Relaxed structures: I4/mmm XeF2(101) on Fd-3m Ge(100)

2 cells of XeF2(101) on 2 of Ge(100), with [010] along [011]; the film is strained by −1.7% and −2.7% in the plane and +0.9% along its normal. The learned potential PET-MAD placed the film on the substrate, for up to three pairs of terminations. DFT then relaxed up to 6 Å on each side of the interface, with the rest of the substrate held and the rest of the film rigid, and the same atoms of each slab alone.

The interface (24 F, 32 Ge, 4 H and 12 Xe atoms), relaxed in r2SCAN+rVV10:
72
Lattice="4.0008 0 0 0 8.0016 0 0 0 60.48" pbc="T T F"
H 1.194 2.016 7.538
H 2.812 2.007 7.543
H 1.194 6.016 7.538
H 2.812 6.008 7.543
Ge 0.005 2.009 8.482
Ge 0.005 6.01 8.482
Ge 0.003 0.008 9.859
Ge 0.003 4.009 9.859
Ge 2.004 0.005 11.269
Ge 2.004 4.005 11.269
Ge 2.001 2.005 12.69
Ge 2.001 6.005 12.69
Ge 0 2 14.106
Ge 0 6.001 14.106
Ge 0 0 15.521
Ge 0 4.001 15.521
Ge 2 0 16.935
Ge 2 4.001 16.935
Ge 2 2 18.35
Ge 2 6.001 18.35
Ge 0 2 19.764
Ge 0 6.001 19.764
Ge 0 0 21.179
Ge 0 4.001 21.179
Ge 2 0 22.593
Ge 2 4.001 22.593
Ge 2 2 24.008
Ge 2 6.001 24.008
Ge 0.01 2.003 25.421
Ge 0.004 5.933 25.439
Ge 3.952 7.977 26.816
Ge 0.03 3.949 26.918
Ge 1.949 0.079 28.353
Ge 2.068 3.402 28.368
Ge 1.772 5.703 29.031
Ge 3.659 1.322 29.929
F 0.215 5.742 29.959
F 3.52 0.214 31.308
Xe 1.88 3.005 32.405
F 1.733 0.16 33.815
Xe 2.906 6.545 33.904
F 0.064 4.91 34.12
F 2.926 2.524 36.235
F 0.91 6.576 36.34
Xe 2.925 0.815 37.276
Xe 0.921 4.814 37.31
F 0.929 3.085 38.327
F 2.93 7.086 38.327
F 0.936 0.643 39.884
F 2.937 4.644 39.884
Xe 2.93 2.88 40.891
Xe 0.929 6.881 40.891
F 2.93 1.125 41.909
F 0.929 5.126 41.909
F 0.936 2.684 43.466
F 2.937 6.685 43.466
Xe 0.929 0.921 44.473
Xe 2.93 4.921 44.473
F 2.93 3.166 45.491
F 0.929 7.167 45.491
F 2.937 0.725 47.048
F 0.936 4.725 47.048
Xe 0.931 3.012 48.127
Xe 2.932 7.013 48.127
F 0.93 1.306 49.225
F 2.931 5.307 49.225
F 2.934 2.909 50.753
F 0.934 6.91 50.753
Xe 2.925 1.181 51.822
Xe 0.925 5.182 51.822
F 0.928 3.483 52.914
F 2.929 7.484 52.914

The strained slab of I4/mmm XeF2(101) alone (24 F and 12 Xe atoms), relaxed in r2SCAN+rVV10:
36
Lattice="4.0008 0 0 0 8.0016 0 0 0 33.6" pbc="T T F"
F 2.939 0.348 6.633
F 0.94 4.348 6.633
Xe 0.941 2.642 7.682
Xe 2.941 6.643 7.681
F 0.944 0.922 8.734
F 2.944 4.924 8.733
F 2.951 2.465 10.295
F 0.948 6.466 10.295
Xe 2.953 0.76 11.366
Xe 0.952 4.762 11.366
F 0.955 3.059 12.439
F 2.955 7.06 12.439
F 0.961 0.617 13.996
F 2.962 4.618 13.996
Xe 2.955 2.854 15.002
Xe 0.955 6.855 15.002
F 2.955 1.099 16.021
F 0.955 5.1 16.021
F 0.961 2.658 17.578
F 2.962 6.659 17.578
Xe 0.955 0.895 18.584
Xe 2.955 4.896 18.584
F 2.955 3.14 19.603
F 0.955 7.141 19.603
F 2.962 0.699 21.16
F 0.961 4.699 21.16
Xe 0.957 2.986 22.239
Xe 2.957 6.987 22.239
F 0.956 1.28 23.336
F 2.956 5.281 23.336
F 2.959 2.883 24.864
F 0.959 6.884 24.864
Xe 2.95 1.155 25.934
Xe 0.95 5.156 25.934
F 0.954 3.457 27.026
F 2.954 7.458 27.026
